Relaxed structures: Pm-3m CsAu(110) on Fm-3m Mg2Sn(111)

4 cells of CsAu(110) on 5 of Mg2Sn(111), with [001] along [1-21]; the film is strained by +0.0% and −2.0% in the plane and +0.9% along its normal. The learned potential PET-MAD placed the film on the substrate, for up to three pairs of terminations. DFT then relaxed up to 6 Å on each side of the interface, with the rest of the substrate held and the rest of the film rigid, and the same atoms of each slab alone.

The interface (32 Au, 32 Cs, 60 Mg and 30 Sn atoms), relaxed in r2SCAN+rVV10:
154
Lattice="0 8.2516 0 -11.9102 -4.1258 0 0 0 60.48" pbc="T T F"
Mg -9.526 -0.001 7.825
Mg -4.762 -0.001 7.825
Mg -11.908 4.125 7.825
Mg -7.144 4.125 7.825
Mg -2.38 4.125 7.825
Sn -9.528 -2.752 8.475
Sn -7.146 1.374 8.475
Sn -2.382 1.374 8.475
Sn -4.764 5.5 8.475
Sn 0 5.5 8.475
Mg -11.907 -1.377 9.564
Mg -7.143 -1.377 9.564
Mg -9.525 2.749 9.564
Mg -4.761 2.749 9.564
Mg -2.379 6.875 9.564
Mg -9.525 -2.752 11.448
Mg -11.907 1.374 11.448
Mg -7.143 1.374 11.448
Mg -2.379 1.374 11.448
Mg -4.761 5.5 11.448
Sn -7.146 -1.375 12.454
Sn -9.528 2.75 12.454
Sn -4.764 2.751 12.454
Sn 0 2.751 12.454
Sn -2.382 6.876 12.454
Mg -9.528 0 13.426
Mg -4.764 0 13.426
Mg 0 0 13.426
Mg -7.146 4.126 13.426
Mg -2.382 4.126 13.426
Mg -7.146 -1.375 15.371
Mg -9.528 2.75 15.371
Mg -4.764 2.751 15.371
Mg 0 2.751 15.371
Mg -2.382 6.876 15.371
Sn -9.528 0 16.343
Sn -4.764 0 16.343
Sn 0 0 16.343
Sn -7.146 4.126 16.343
Sn -2.382 4.126 16.343
Mg -9.528 -2.751 17.316
Mg -7.146 1.375 17.316
Mg -2.382 1.375 17.316
Mg -4.764 5.501 17.316
Mg 0 5.501 17.316
Mg -9.528 0 19.261
Mg -4.764 0 19.261
Mg 0 0 19.261
Mg -7.146 4.126 19.261
Mg -2.382 4.126 19.261
Sn -9.528 -2.751 20.233
Sn -7.146 1.375 20.233
Sn -2.382 1.375 20.233
Sn -4.764 5.501 20.233
Sn 0 5.501 20.233
Mg -7.146 -1.375 21.206
Mg -9.528 2.75 21.206
Mg -4.764 2.751 21.206
Mg 0 2.751 21.206
Mg -2.382 6.876 21.206
Mg -9.528 -2.751 23.151
Mg -7.146 1.375 23.151
Mg -2.382 1.375 23.151
Mg -4.764 5.501 23.151
Mg 0 5.501 23.151
Sn -7.146 -1.375 24.123
Sn -9.528 2.75 24.123
Sn -4.764 2.751 24.123
Sn 0 2.75 24.123
Sn -2.382 6.876 24.123
Mg -9.528 -0.002 25.125
Mg -4.736 0.013 25.124
Mg -11.901 4.118 25.133
Mg -7.155 4.118 25.133
Mg -2.41 4.139 25.124
Mg -7.074 -1.29 27.033
Mg -9.528 2.668 26.996
Mg -4.792 2.763 27.031
Mg -0.075 2.834 27.034
Mg -2.356 6.889 27.032
Sn -9.53 0.045 28.112
Sn -4.671 0.059 28.108
Sn -11.878 4.071 28.098
Sn -7.178 4.07 28.096
Sn -2.477 4.184 28.107
Mg -9.527 -2.736 28.262
Mg -2.232 1.445 28.844
Mg -4.914 5.571 28.837
Mg -7.066 1.327 29.014
Mg -0.084 5.453 29.014
Au -0.977 1.92 31.2
Au -6.199 6.041 31.184
Au -6.576 0.604 31.507
Cs -9.535 3.081 31.499
Au -0.592 4.736 31.507
Cs -3.038 -0.962 31.687
Cs -4.138 3.165 31.683
Cs -9.542 -1.126 31.791
Au -9.545 1.068 34.633
Cs -6.604 3.092 34.603
Cs -0.575 7.22 34.602
Au -9.544 -3.165 34.662
Cs -6.531 -1.041 34.681
Au -3.613 1.049 34.656
Cs -0.648 3.087 34.684
Au -3.567 5.173 34.657
Cs -9.544 -1.028 37.625
Cs -3.589 -1.028 37.625
Au -6.567 1.035 37.625
Au -0.612 1.035 37.625
Cs -9.544 3.098 37.625
Cs -3.589 3.098 37.625
Au -6.567 5.161 37.625
Au -0.612 5.161 37.625
Au -9.544 -3.09 40.63
Cs -6.567 -1.028 40.63
Au -9.544 1.035 40.63
Au -3.589 1.035 40.63
Cs -6.567 3.098 40.63
Cs -0.612 3.098 40.63
Au -3.589 5.161 40.63
Cs -0.612 7.224 40.63
Cs -9.544 -1.028 43.635
Cs -3.589 -1.028 43.635
Au -6.567 1.035 43.635
Au -0.612 1.035 43.635
Cs -9.544 3.098 43.635
Cs -3.589 3.098 43.635
Au -6.567 5.161 43.635
Au -0.612 5.161 43.635
Au -9.544 -3.09 46.64
Cs -6.567 -1.028 46.64
Au -9.544 1.035 46.64
Au -3.589 1.035 46.64
Cs -6.567 3.098 46.64
Cs -0.612 3.098 46.64
Au -3.589 5.161 46.64
Cs -0.612 7.224 46.64
Cs -9.543 -1.026 49.598
Cs -3.588 -1.027 49.598
Cs -9.543 3.099 49.598
Cs -3.588 3.099 49.598
Au -6.563 1.038 49.674
Au -0.608 1.038 49.674
Au -6.563 5.164 49.674
Au -0.608 5.164 49.674
Au -9.549 -3.087 52.525
Au -9.549 1.039 52.525
Au -3.594 1.039 52.525
Au -3.594 5.164 52.525
Cs -6.567 -1.027 52.669
Cs -6.567 3.099 52.669
Cs -0.612 3.098 52.669
Cs -0.612 7.224 52.669

The strained slab of Pm-3m CsAu(110) alone (32 Au and 32 Cs atoms), relaxed in r2SCAN+rVV10:
64
Lattice="0 8.2516 0 -11.9102 -4.1258 0 0 0 34.56" pbc="T T F"
Cs -9.558 3.16 6.738
Cs -3.599 3.17 6.749
Cs -9.556 -0.961 6.766
Cs -3.579 -0.953 6.75
Au -6.579 1.095 6.876
Au -0.615 1.115 6.946
Au -6.583 5.235 6.916
Au -0.627 5.225 6.941
Au -9.556 -3.03 9.739
Au -9.549 1.116 9.737
Au -3.592 1.11 9.739
Au -3.589 5.234 9.736
Cs -6.576 -0.955 9.828
Cs -6.565 3.172 9.822
Cs -0.611 3.167 9.846
Cs -0.626 7.296 9.837
Cs -9.563 -0.951 12.779
Cs -3.608 -0.951 12.779
Au -6.586 1.111 12.779
Au -0.63 1.111 12.779
Cs -9.563 3.174 12.779
Cs -3.608 3.174 12.779
Au -6.586 5.237 12.779
Au -0.63 5.237 12.779
Au -9.563 -3.014 15.784
Cs -6.586 -0.951 15.784
Au -9.563 1.111 15.784
Au -3.608 1.112 15.784
Cs -6.586 3.174 15.784
Cs -0.63 3.174 15.784
Au -3.608 5.237 15.784
Cs -0.63 7.3 15.784
Cs -9.563 -0.951 18.788
Cs -3.608 -0.951 18.788
Au -6.586 1.111 18.788
Au -0.63 1.111 18.788
Cs -9.563 3.174 18.788
Cs -3.608 3.174 18.788
Au -6.586 5.237 18.788
Au -0.63 5.237 18.788
Au -9.563 -3.014 21.793
Cs -6.586 -0.951 21.793
Au -9.563 1.111 21.793
Au -3.608 1.112 21.793
Cs -6.586 3.174 21.793
Cs -0.63 3.174 21.793
Au -3.608 5.237 21.793
Cs -0.63 7.3 21.793
Cs -9.561 -0.95 24.751
Cs -3.606 -0.95 24.751
Au -6.582 1.114 24.827
Au -0.626 1.114 24.827
Cs -9.561 3.175 24.751
Cs -3.606 3.175 24.751
Au -6.582 5.24 24.827
Au -0.626 5.24 24.827
Au -9.568 -3.011 27.678
Au -9.568 1.115 27.678
Au -3.613 1.115 27.678
Au -3.613 5.24 27.678
Cs -6.586 -0.951 27.822
Cs -6.586 3.175 27.822
Cs -0.631 3.175 27.822
Cs -0.631 7.3 27.822
